Relaxed structures: amorphous SiO2/HfO2 with an oxide layer of 75% Sn and 25% Po

Each slab has the added oxide between SiO2 below and HfO2 above. Learned potentials melted, quenched and relaxed it. DFT then relaxed only its middle, for up to 12 steps.

A slab (Hf24O112Po2Si24Sn6), relaxed in r2SCAN:
168
Lattice="10.5 0 0 0 10.5 0 0 0 30" pbc="T T F"
O 1.498 8.148 5.487
O 4.139 8.991 5.617
O 9.318 9.075 5.589
O 3.448 6.298 5.907
O 6.758 9.815 5.857
Si 2.994 7.885 6.09
Si 0.307 8.926 6.279
O 0.81 10.486 6.382
Si 5.265 9.789 6.543
Si 8.231 9.89 6.515
O 5.073 0.924 6.718
O 8.931 0.849 6.907
O 4.364 3.748 6.948
O 0.397 2.699 7.16
Si 3.603 5.219 7.168
Si 0.012 1.104 7.27
Si 4.455 2.186 7.555
O 2.082 4.79 7.599
O 2.825 8.132 7.698
O 10.45 8.149 7.697
O 2.952 1.601 7.753
O 5.263 8.869 7.921
O 8.076 9.159 7.948
Si 1.056 3.74 8.268
O 4.382 6.175 8.276
O 8.307 6.559 8.368
Si 9.045 8.014 8.526
Si 4.171 7.804 8.556
O 0.596 0.721 8.768
O 5.297 2.321 8.954
Si 2.056 1.378 9.086
O 6.665 4.502 9.069
O 10.365 4.466 9.075
O 1.826 2.957 9.474
Si 7.62 5.74 9.593
Si 5.759 3.476 9.973
O 3.869 8.072 10.075
O 9.216 8.478 10.071
O 6.525 6.695 10.301
O 2.631 0.816 10.485
O 4.463 4.242 10.624
Si 10.362 4.876 10.646
O 8.834 5.488 10.698
O 7.839 0.286 10.887
O 1.327 5.535 10.995
O 6.609 2.704 11.107
Si 8.523 9.335 11.273
Si 3.806 8.362 11.644
O 10.402 3.622 11.687
Po 2.784 4.102 11.805
Si 7.347 1.479 11.884
Si 6.457 7.111 11.863
O 7.359 8.427 11.932
O 4.217 9.911 11.905
Si 3.115 0.587 12.048
O 2.311 8.088 12.206
O 4.95 7.468 12.331
O 9.62 9.61 12.403
O 3.771 1.937 12.697
O 8.57 2.159 12.663
O 6.763 5.8 12.768
O 1.96 0 13.045
O 6.411 0.86 13.052
Si 9.722 3.165 13.085
O 3.595 5.243 13.184
Si 1.949 8.935 13.573
O 9.11 4.461 13.884
O 0.387 2.528 13.991
Sn 5.418 5.32 14.109
Sn 9.338 9.34 14.328
Sn 5.261 1.7 14.357
O 0.636 8.549 14.443
O 7.732 8.24 14.515
O 3.2 8.569 14.518
O 5.122 3.565 14.888
O 9.043 0.658 14.973
O 4.073 0.529 15.335
Si 8.704 4.963 15.36
O 5.209 6.806 15.375
O 7.161 5.405 15.503
O 1.258 4.488 15.909
O 9.391 6.384 15.875
Sn 0.398 2.674 15.954
O 6.452 1.605 16.138
Hf 7.183 7.465 16.173
Hf 3.908 8.053 16.233
O 9.104 3.794 16.416
O 2.046 1.802 16.474
Sn 8.139 0.631 16.738
Si 3.198 0.742 16.666
Sn 0.656 6.106 16.803
O 5.744 8.809 16.838
O 8.739 9.116 16.763
O 2.259 7.2 17.015
O 2.662 9.74 17.009
O 9.805 1.671 17.388
O 4.096 1.257 17.978
Po 5.723 2.938 17.99
O 7.563 2.02 18.318
O 4.537 6.919 18.261
O 10.478 5.114 18.417
O 7.481 7.327 18.353
O 0.2 7.561 18.369
O 7.377 4.488 18.591
O 7.391 10.045 18.64
Hf 9.205 3.447 18.658
Hf 1.938 8.758 18.721
O 0.334 10.043 18.716
O 3.519 4.105 18.782
Hf 5.763 8.558 18.937
Hf 9.108 8.754 18.87
O 0.82 2.834 18.969
O 3.918 9.319 19.089
Si 2.248 3.415 19.531
O 5.613 1.992 19.869
Hf 4.035 5.954 19.941
O 2.186 7.12 19.98
Hf 4.005 0.584 20.07
Hf 0.482 0.991 20.11
Hf 7.355 5.921 20.065
Hf 0.275 6.18 20.12
Hf 7.46 0.896 20.16
O 9.194 2.029 20.201
O 2.527 2.015 20.331
O 9.082 7.286 20.33
O 5.755 7.236 20.432
O 9.169 4.71 20.529
O 2.075 10.042 20.52
O 1.951 4.649 20.575
O 5.628 4.759 20.551
O 5.776 10.043 20.591
O 9.108 10.021 20.567
O 3.893 0.646 22.214
O 7.413 0.648 22.219
O 0.408 0.653 22.22
O 0.41 5.902 22.215
O 3.91 5.898 22.218
O 7.391 5.901 22.219
O 0.404 3.379 22.417
O 3.902 3.369 22.401
O 7.398 3.375 22.407
O 0.408 8.625 22.407
O 3.906 8.621 22.409
O 7.41 8.625 22.417
Hf 2.156 4.492 22.698
Hf 5.648 4.495 22.702
Hf 9.151 4.49 22.7
Hf 2.157 9.743 22.7
Hf 5.656 9.736 22.698
Hf 9.16 9.744 22.706
Hf 0.404 1.907 23.803
Hf 3.9 1.906 23.795
Hf 7.401 1.909 23.798
Hf 0.408 7.159 23.797
Hf 3.905 7.155 23.802
Hf 7.405 7.154 23.803
O 2.152 0.615 24.175
O 5.651 0.615 24.162
O 9.158 0.616 24.177
O 2.158 3.057 24.226
O 5.648 3.055 24.226
O 9.146 3.056 24.225
O 2.158 5.865 24.169
O 5.651 5.863 24.18
O 9.153 5.865 24.166
O 2.155 8.307 24.227
O 5.655 8.305 24.229
O 9.16 8.305 24.229

A slab (Hf24O112Po2Si24Sn6), relaxed in r2SCAN:
168
Lattice="10.5 0 0 0 10.5 0 0 0 29" pbc="T T F"
O 9.98 6.447 5.024
O 8.835 9.25 5.045
O 1.002 4.284 5.37
O 8.344 1.584 5.452
Si 9.176 7.733 5.663
O 4.013 0.08 5.826
O 3.7 4.014 5.788
O 8.813 4.104 5.766
O 5.351 8.254 5.819
O 2.123 1.965 5.891
Si 10.143 5.045 5.865
O 7.734 7.048 5.855
Si 8.335 0.041 5.974
O 6.27 3.27 6.036
Si 2.203 3.553 6.196
O 1.362 9.98 6.25
Si 7.845 2.907 6.287
O 6.756 10.362 6.313
O 5.545 5.747 6.406
Si 5.262 9.753 6.442
Si 2.582 0.539 6.478
Si 6.294 7.138 6.536
Si 5.084 4.227 6.604
O 10.095 8.07 6.96
O 9.394 0.018 7.229
Si 0.196 9.522 7.315
O 10.331 5.324 7.467
O 1.98 3.914 7.784
O 7.871 2.614 7.902
O 4.989 9.603 8.029
O 2.798 0.661 8.078
O 6.611 7.559 8.083
O 4.756 4.007 8.174
Si 0.583 4.335 8.514
O 10.26 2.956 8.687
O 0.914 9.46 8.764
Si 5.662 8.496 9.037
Si 8.782 2.784 9.245
Si 1.969 0.074 9.332
Si 4.627 4.165 9.771
O 4.452 7.742 9.81
O 8.269 4.176 9.889
O 0.753 5.104 9.893
O 1.293 1.34 10.085
O 5.808 5.205 10.177
O 6.678 8.969 10.215
O 3.265 4.809 10.316
O 2.892 9.738 10.315
O 9.11 1.713 10.457
O 4.946 2.873 10.736
Si 7.284 5.069 10.764
Si 3.28 8.26 10.823
Si 1.923 5.494 10.944
O 7.746 6.573 10.937
O 2.127 7.121 10.868
Si 0.08 1.394 11.159
Si 7.428 8.094 11.354
O 8.895 8.638 11.624
O 0.163 10.414 11.796
O 7.153 4.246 12.215
O 3.706 8.575 12.342
O 0.42 2.383 12.405
O 1.5 4.96 12.373
O 6.562 8.169 12.733
Si 9.528 9.681 12.654
Po 5.045 3.474 12.778
O 8.447 0.215 13.201
O 5.936 1.859 13.436
O 3.775 5.859 13.48
O 8.726 5.756 13.61
Si 1.184 2.319 13.845
O 2.753 2.873 13.767
Si 7.748 4.497 13.826
Sn 3.039 7.652 13.909
O 10.225 8.83 13.868
Sn 2.249 4.874 14.287
Si 6.377 8.447 14.292
O 8.456 3.146 14.389
O 6.266 4.557 14.482
O 1.245 6.649 14.515
O 0.873 0.993 14.643
Hf 7.566 1.33 14.592
O 0.65 3.611 14.833
Sn 9.673 6.996 14.813
O 4.893 8.008 14.818
O 6.32 9.97 14.973
O 2.459 9.19 15.071
O 7.663 7.909 15.166
Sn 0.542 9.814 15.645
O 9.011 0.184 15.97
O 3.108 5.147 16.137
Hf 4.284 9.531 16.212
O 6.588 1.703 16.308
O 9.287 5.624 16.321
O 10.166 8.152 16.353
O 3.697 0.871 16.544
Po 5.279 3.212 16.514
Sn 10.208 3.855 16.591
Sn 7.631 9.368 16.76
O 3.498 8.142 17.383
O 8.839 2.856 17.57
O 5.764 9.253 17.572
O 0.949 10.473 17.573
O 0.897 5.078 17.681
O 0.958 2.523 17.826
Hf 2.771 6.198 17.826
O 6.34 4.197 17.878
O 8.241 7.887 18.001
Hf 2.72 1.359 18.239
O 4.173 2.865 18.217
Hf 9.889 6.634 18.2
O 1.174 7.5 18.28
O 8.015 0.072 18.416
Hf 9.783 1.117 18.388
O 4.639 6.315 18.718
Hf 4.643 8.296 19.246
O 3.078 10.131 19.205
O 9.638 5.001 19.401
Hf 7.878 3.793 19.536
O 2.751 4.901 19.469
Hf 1.047 3.847 19.578
Hf 1.353 9.049 19.567
Hf 4.94 4.378 19.657
Hf 8.28 9.014 19.718
O 10.122 10.204 19.791
O 2.409 2.307 20.006
O 9.789 2.418 19.987
O 9.825 7.692 20.03
O 6.354 2.601 20.07
O 6.647 5.218 20.099
O 2.858 7.731 20.114
O 6.449 8.148 20.066
O 1.106 3.665 21.689
O 4.604 3.664 21.692
O 8.109 3.668 21.694
O 1.111 8.914 21.701
O 4.62 8.918 21.7
O 8.115 8.919 21.704
O 1.111 1.14 21.883
O 4.611 1.141 21.89
O 8.111 1.145 21.896
O 1.111 6.394 21.887
O 4.611 6.394 21.887
O 8.11 6.395 21.894
Hf 2.86 2.259 22.174
Hf 6.36 2.26 22.18
Hf 9.862 2.26 22.177
Hf 2.861 7.51 22.182
Hf 6.362 7.511 22.186
Hf 9.862 7.513 22.187
Hf 1.108 4.923 23.272
Hf 4.607 4.924 23.273
Hf 8.109 4.925 23.278
Hf 1.113 10.178 23.279
Hf 4.612 10.176 23.281
Hf 8.112 10.177 23.285
O 2.857 3.634 23.642
O 6.358 3.634 23.648
O 9.86 3.636 23.646
O 2.859 0.827 23.705
O 6.359 0.827 23.71
O 9.866 0.828 23.707
O 2.859 6.074 23.703
O 6.356 6.074 23.709
O 9.861 6.075 23.707
O 2.864 8.885 23.651
O 6.362 8.887 23.656
O 9.863 8.886 23.659

A slab (Hf24O112Po2Si24Sn6), relaxed in r2SCAN:
168
Lattice="10.5 0 0 0 10.5 0 0 0 30" pbc="T T F"
O 6.786 10.088 5.496
O 1.712 0.873 5.625
O 9.535 0.22 5.701
O 4.285 0.281 5.689
O 4.627 8.132 5.755
O 3.583 2.873 6.048
O 4.343 5.45 6.003
O 7.779 2.079 6.056
O 2.183 6.984 6.071
Si 5.308 9.598 6.107
Si 8.001 0.454 6.234
Si 3.167 1.306 6.257
Si 0.483 0.132 6.436
O 9.868 6.897 6.38
Si 3.774 6.914 6.467
O 8.024 4.979 6.647
O 0.832 9.074 6.71
Si 4.42 4.039 6.831
Si 0.841 7.464 6.859
Si 7.532 3.424 6.979
O 5.934 3.531 7.038
Si 8.569 6.41 7.27
O 7.524 7.674 7.512
O 5.565 9.463 7.704
O 7.997 10.326 7.763
O 0.487 0.898 7.883
O 3.092 1.121 7.862
O 3.866 6.94 8.112
O 8.294 2.97 8.331
O 3.903 4.361 8.345
Si 7.041 9.083 8.265
O 1.005 6.893 8.383
Si 1.804 0.98 8.828
O 9.058 6.115 8.78
Si 3.947 5.738 9.218
Si 10.372 6.691 9.556
O 2.026 10.108 9.656
O 1.756 2.208 9.879
Si 8.36 2.432 9.869
O 5.447 5.921 9.889
O 6.927 8.983 9.859
O 9.451 1.247 10.202
O 2.868 5.658 10.41
O 10.344 8.104 10.355
O 6.953 1.865 10.503
O 4.365 9.348 10.699
O 10.343 5.621 10.76
O 8.825 3.599 10.864
Si 2.88 9.863 11.01
Si 5.905 9.078 11.127
Si 5.939 6.089 11.442
Si 2.03 2.148 11.482
Si 9.043 5.006 11.586
O 7.501 5.618 11.641
O 2.924 0.804 11.802
Si 9.813 0.996 11.78
Si 0.394 8.546 11.829
O 2.021 8.78 11.849
Si 3.108 5.05 11.925
O 5.951 7.658 11.885
O 2.857 3.436 11.954
Si 6.918 1.329 12.063
O 10.193 9.972 12.099
O 6.376 10.297 12.077
O 0.582 1.938 12.218
O 4.695 5.354 12.244
O 8.464 1.333 12.636
O 1.98 5.681 12.863
O 6.016 2.281 12.993
O 9.746 4.989 13.048
O 0.074 7.477 12.981
Si 0.499 5.978 13.516
Sn 5.468 2.802 14.787
O 4.724 4.577 14.842
O 0.696 5.827 15.077
Po 2.438 0.168 15.229
O 0.41 10.209 15.25
O 1.701 2.07 15.605
O 4.443 1.294 15.704
Po 9.805 1.287 15.834
O 8.691 7.196 16.178
O 6.584 2.677 16.418
O 9.148 4.061 16.446
O 3.335 7.02 16.433
O 8.496 10.447 16.508
Sn 4.363 5.379 16.661
Sn 10.077 5.849 16.71
O 6.38 5.773 17.037
O 2.658 9.821 16.965
O 3.591 3.601 17.136
Sn 9.079 8.698 17.346
Hf 1.687 2.938 17.526
O 0.42 7.705 17.484
O 0.215 1.405 17.62
Hf 4.893 2.002 17.706
Hf 7.625 4.116 17.718
O 0.95 4.793 17.812
Sn 2.435 8.003 17.98
O 7.11 8.709 18.208
O 3.015 1.609 18.442
Sn 5.941 7.148 18.553
O 5.855 3.445 18.704
O 8.701 5.642 18.682
O 4.511 5.726 18.693
O 4.303 8.47 18.837
O 5.843 0.949 19.192
O 8.305 2.775 19.166
O 2.341 6.544 19.323
O 9.235 9.53 19.258
O 0.921 2.842 19.579
O 1.789 9.334 19.606
Hf 1.622 0.853 19.792
Hf 1.082 5.194 19.913
Hf 7.134 10.056 19.866
O 6.457 6.361 20.29
O 10.475 6.98 20.481
Hf 6.362 2.792 20.556
Hf 9.529 2.555 20.747
Hf 4.136 5.737 20.726
Hf 8.54 6.005 20.693
Hf 3.83 9.306 20.742
O 5.799 9.183 20.82
O 10.495 0.661 20.927
Hf 10.113 8.918 20.924
O 10.048 4.481 20.981
O 5.079 4.053 21.146
O 2.942 0.628 21.21
O 7.758 1.056 21.188
O 2.519 4.61 21.154
O 8.309 8.018 21.248
O 7.765 4.066 21.296
O 3.195 7.622 21.39
O 4.041 2.498 22.928
O 9.292 2.494 22.924
O 4.042 5.997 22.927
O 9.291 5.993 22.925
O 4.041 9.495 22.927
O 9.291 9.493 22.925
O 1.513 2.494 23.123
O 6.764 2.493 23.122
O 1.514 5.996 23.122
O 6.762 5.993 23.12
O 1.513 9.496 23.122
O 6.762 9.494 23.12
Hf 2.626 0.745 23.411
Hf 7.876 0.744 23.407
Hf 2.626 4.247 23.411
Hf 7.877 4.244 23.407
Hf 2.627 7.746 23.41
Hf 7.876 7.744 23.407
Hf 0.039 2.493 24.511
Hf 5.291 2.494 24.512
Hf 0.039 5.993 24.51
Hf 5.29 5.993 24.511
Hf 0.04 9.493 24.511
Hf 5.29 9.493 24.512
O 1.184 0.743 24.935
O 3.992 0.747 24.885
O 6.434 0.744 24.933
O 9.242 0.747 24.882
O 1.183 4.244 24.933
O 6.434 4.243 24.933
O 9.242 4.245 24.883
O 3.992 4.25 24.887
O 1.184 7.744 24.935
O 3.993 7.747 24.886
O 6.435 7.743 24.931
O 9.242 7.745 24.883

A slab (Hf24O112Po2Si24Sn6), relaxed in r2SCAN:
168
Lattice="10.5 0 0 0 10.5 0 0 0 29" pbc="T T F"
O 10.209 9.089 5.2
O 7.659 10.104 5.19
O 9.969 1.146 5.287
O 5.818 1.536 5.305
O 5.078 9.391 5.265
O 4.571 6.675 5.381
O 2.568 8.235 5.4
O 1.618 2.688 5.55
Si 9.177 10.267 5.72
Si 6.171 0 5.766
O 4.926 4.071 5.751
O 2.42 5.132 5.791
O 7.561 3.459 5.939
Si 4.148 8.184 5.854
Si 1.2 8.951 5.914
O 1.77 10.483 5.926
Si 0.911 1.338 6.056
Si 6.017 2.934 6.144
Si 4.015 5.354 6.169
Si 1.333 4.062 6.385
O 10.188 4.301 6.391
Si 8.727 3.839 7.029
O 0.701 8.116 7.218
O 6.209 0.022 7.396
O 9.097 10.41 7.36
O 4.386 8.223 7.477
O 0.667 1.459 7.656
O 5.759 2.565 7.715
O 4.184 5.686 7.778
O 1.819 3.884 7.906
O 8.077 5.046 7.89
O 8.884 2.545 8.002
Si 9.695 1.157 8.246
Si 5.887 1.155 8.506
Si 4.749 7.035 8.537
O 6.361 6.863 8.747
Si 0.97 7.788 8.753
O 1.767 6.379 8.877
Si 7.486 5.738 9.227
O 4.496 0.952 9.327
Si 1.819 4.776 9.291
O 1.56 9.159 9.408
O 7.039 0.895 9.639
O 10.096 7.683 9.597
O 9.989 0.597 9.72
O 7.478 4.331 10.018
O 4.056 7.378 9.957
O 1.99 1.034 10.074
O 3.109 4.276 10.164
O 0.553 4.577 10.283
Si 0.866 10.4 10.254
O 8.05 6.663 10.429
O 5.904 9.071 10.398
Si 3.484 0.802 10.569
Si 7 10.194 10.738
O 5.433 3.375 10.847
Si 9.022 7.861 10.774
O 8.384 9.376 10.758
Si 4.558 8.467 11.047
O 3.646 9.823 11.274
Si 3.927 3.554 11.356
Si 6.881 3.809 11.388
O 3.6 1.965 11.724
O 0.663 9.995 11.795
Si 0.527 4.703 11.935
O 7.678 2.618 12.104
O 6.609 0.279 12.209
O 9.442 7.802 12.345
O 9.501 4.886 12.383
O 6.76 5.052 12.437
O 1.405 6.019 12.391
O 4.67 7.737 12.486
O 1.26 3.426 12.572
O 3.934 4.292 12.789
Sn 9.787 9.583 13.144
Si 7.409 1.401 13.154
O 8.822 0.701 13.521
Sn 5.263 5.845 13.506
Hf 8.434 5.402 13.947
Po 2.055 7.342 13.852
Hf 2.444 2.865 14.078
Po 4.433 9.953 14.126
O 6.878 6.909 14.239
O 6.529 1.821 14.421
O 3.009 0.98 14.533
O 3.661 6.294 14.529
O 0.467 9.222 14.645
O 9.748 6.504 14.753
O 8.648 3.672 14.951
O 5.827 4.616 15.046
O 0.817 2.217 15.077
O 6.015 9.556 15.164
O 3.147 9.092 15.425
O 3.089 3.837 15.568
O 1.556 6.927 15.711
Hf 1.399 0.287 15.933
O 8.561 9.002 15.927
Hf 6.878 3.135 16.076
Sn 6.754 7.843 16.094
Hf 10.151 7.66 16.305
Sn 10.044 3.014 16.516
Hf 4.279 5.041 16.568
O 4.915 7.053 16.639
O 9.825 0.98 16.706
O 7.914 6.48 16.994
O 2.231 1.239 17.282
O 1.258 9.105 17.299
O 6.907 1.48 17.399
O 8.35 3.714 17.376
Hf 3.024 7.763 17.365
Sn 8.225 10.409 17.435
O 5.675 3.991 17.509
O 6.661 9.144 17.667
O 2.924 5.839 17.836
O 0.825 3.557 17.886
O 0.178 6.745 17.859
Hf 7.707 5.331 18.736
O 4.027 8.663 18.76
O 9.361 9.49 18.762
O 4.156 1.976 18.983
Hf 2.235 2.07 19.071
Hf 0.882 5.407 19.238
Sn 6.041 2.049 19.323
O 9.447 5.174 19.385
Hf 0.652 9.076 19.395
Hf 5.851 8.8 19.454
O 6.906 7.121 19.712
O 1.67 0.234 19.816
O 6.744 0.206 19.806
O 7.022 3.674 19.822
O 1.633 7.332 19.817
O 2.041 3.862 19.94
O 0.498 1.994 21.516
O 5.748 1.996 21.52
O 0.503 5.497 21.518
O 5.751 5.495 21.519
O 0.5 8.999 21.518
O 5.751 8.998 21.52
O 3.026 1.996 21.718
O 8.277 1.995 21.715
O 3.03 5.494 21.716
O 8.279 5.495 21.713
O 3.029 8.996 21.716
O 8.278 8.996 21.722
Hf 1.915 0.244 22.001
Hf 7.166 0.245 22.005
Hf 1.916 3.745 22.003
Hf 7.165 3.745 22.002
Hf 1.917 7.245 22.002
Hf 7.167 7.245 22.004
Hf 4.501 1.995 23.107
Hf 9.752 1.994 23.103
Hf 4.503 5.494 23.106
Hf 9.752 5.494 23.104
Hf 4.503 8.995 23.105
Hf 9.755 8.994 23.107
O 0.551 0.246 23.475
O 3.358 0.246 23.529
O 5.799 0.247 23.478
O 8.609 0.247 23.531
O 0.548 3.745 23.473
O 3.356 3.746 23.531
O 5.798 3.744 23.476
O 8.607 3.745 23.526
O 0.55 7.247 23.474
O 3.359 7.246 23.528
O 5.8 7.243 23.476
O 8.609 7.242 23.53

A slab (Hf24O112Po2Si24Sn6), relaxed in r2SCAN:
168
Lattice="10.5 0 0 0 10.5 0 0 0 30" pbc="T T F"
O 7.376 3.233 5.338
O 6.539 0.26 5.746
Si 7.037 1.801 6.123
O 9.09 5.178 6.239
O 6.461 5.6 6.292
Si 7.638 4.477 6.379
O 8.537 1.467 6.651
O 10.352 9.984 6.708
O 4.227 7.091 6.752
O 6.605 8.215 6.811
O 0.634 2.072 6.931
O 5.668 2.308 6.863
O 10.481 7.232 6.966
Si 6.073 9.755 6.963
Si 5.798 6.813 7.121
O 4.453 9.65 7.1
Si 9.944 0.983 7.238
O 2.06 8.692 7.233
O 3.15 3.108 7.328
O 0.946 4.693 7.34
Si 10.15 5.696 7.364
Si 0.469 8.68 7.484
Si 3.575 8.362 7.57
Si 1.544 3.213 7.669
O 7.687 3.846 7.877
Si 4.573 2.698 7.989
O 6.627 10.364 8.379
O 5.784 6.479 8.729
O 9.738 0.863 8.838
O 4.537 1.378 8.945
O 5.279 3.87 8.904
O 9.519 5.755 8.857
O 0.088 8.867 9.066
O 3.736 7.984 9.159
O 1.504 2.949 9.257
Si 6.876 3.673 9.262
Si 5.978 0.838 9.51
O 7.024 2.102 9.597
Si 9.884 10.114 9.847
Si 4.879 7.135 9.914
O 7.616 4.574 10.346
Si 8.857 5.617 10.363
O 8.236 7.069 10.579
O 8.522 9.569 10.553
Si 1.453 3.256 10.814
O 1.865 4.823 10.942
O 4.132 6.068 10.865
O 5.729 8.064 10.908
O 0.129 0.31 11.098
O 5.947 0.515 11.114
O 10.426 2.898 11.309
Si 8.707 8.271 11.515
O 9.691 5.336 11.737
O 2.418 2.404 11.793
Si 9.914 1.496 11.943
Si 2.931 5.617 11.852
O 10.296 8.223 11.901
O 8.303 1.543 12.04
O 5.966 3.038 12.143
Si 6.664 1.542 12.19
O 2.215 6.963 12.475
O 3.788 4.639 12.905
O 6.237 5.642 12.888
O 7.787 8.228 12.877
Po 5.85 7.637 12.965
Si 5.401 4.235 13.136
Si 0.857 7.736 13.052
Si 10.112 5.191 13.326
O 0.17 1.312 13.389
O 1.056 4.435 13.476
O 6.386 0.885 13.658
Sn 1.828 2.661 13.674
O 10.483 6.67 13.879
O 1.309 8.969 13.982
O 9.01 4.584 14.315
O 2.703 1.115 14.55
O 5.637 3.647 14.599
Sn 1.01 0.164 14.903
Si 7.338 0.888 14.975
O 8.44 2.039 14.978
O 5.331 7.572 15.135
O 8.046 9.942 15.096
O 0.641 2.509 15.507
Hf 8.905 3.6 16.038
O 3.431 3.85 16.087
O 6.42 1.305 16.319
Sn 5.321 3.289 16.509
O 10.113 7.597 16.512
O 10.375 10.362 16.482
Sn 4.906 8.614 16.685
Hf 8.723 8.955 16.685
Sn 1.673 3.515 16.844
O 0.054 4.734 16.794
O 7.097 4.209 16.911
O 3.453 9.879 16.912
O 6.7 9.272 17.22
O 9.194 2.314 17.836
Hf 10.286 6.392 18.025
O 1.748 1.881 18.081
O 4.866 2.035 18.106
O 8.279 7.419 18.204
Hf 6.636 0.604 18.305
Sn 10.46 0.763 18.349
O 4.916 7.272 18.266
O 5.059 4.657 18.517
O 1.765 7.037 18.454
O 8.722 10.115 18.485
O 1.976 4.422 18.605
Hf 3.238 0.422 18.731
O 8.759 5.031 18.732
Hf 6.892 5.79 18.783
O 1.432 9.92 18.751
O 5.076 10.066 18.906
Hf 3.375 5.912 19.021
O 6.777 1.937 19.807
Po 8.849 3.249 19.931
O 10.238 7.264 19.926
Hf 5.124 3.143 20.021
O 0.076 1.837 20.081
Hf 1.489 8.402 20.112
Hf 8.589 8.541 20.098
O 3.399 1.943 20.205
Hf 1.719 3.123 20.167
O 6.764 7.177 20.23
Hf 5.148 8.463 20.179
O 6.778 4.506 20.452
O 3.417 7.235 20.455
O 3.273 9.722 20.504
O 0.028 4.379 20.595
O 3.431 4.512 20.6
O 6.913 9.7 20.555
O 10.286 9.626 20.652
O 1.63 3.303 22.234
O 5.124 3.304 22.233
O 8.627 3.308 22.228
O 1.624 8.555 22.231
O 5.133 8.556 22.229
O 8.623 8.556 22.231
O 1.626 0.579 22.431
O 5.129 0.579 22.424
O 8.627 0.584 22.415
O 1.629 5.829 22.426
O 5.127 5.831 22.422
O 8.626 5.832 22.424
Hf 3.378 4.714 22.718
Hf 6.876 4.716 22.713
Hf 10.376 4.718 22.714
Hf 3.376 9.967 22.714
Hf 6.879 9.964 22.713
Hf 10.374 9.967 22.714
Hf 5.129 2.049 23.815
Hf 1.627 2.052 23.818
Hf 8.627 2.051 23.81
Hf 1.627 7.301 23.814
Hf 5.128 7.3 23.813
Hf 8.626 7.301 23.815
O 3.378 0.901 24.241
O 6.881 0.9 24.238
O 10.372 0.903 24.241
O 3.376 3.342 24.192
O 6.875 3.341 24.184
O 10.375 3.344 24.185
O 3.379 6.153 24.241
O 6.875 6.15 24.241
O 10.377 6.152 24.24
O 3.377 8.594 24.183
O 6.876 8.593 24.189
O 10.372 8.594 24.186
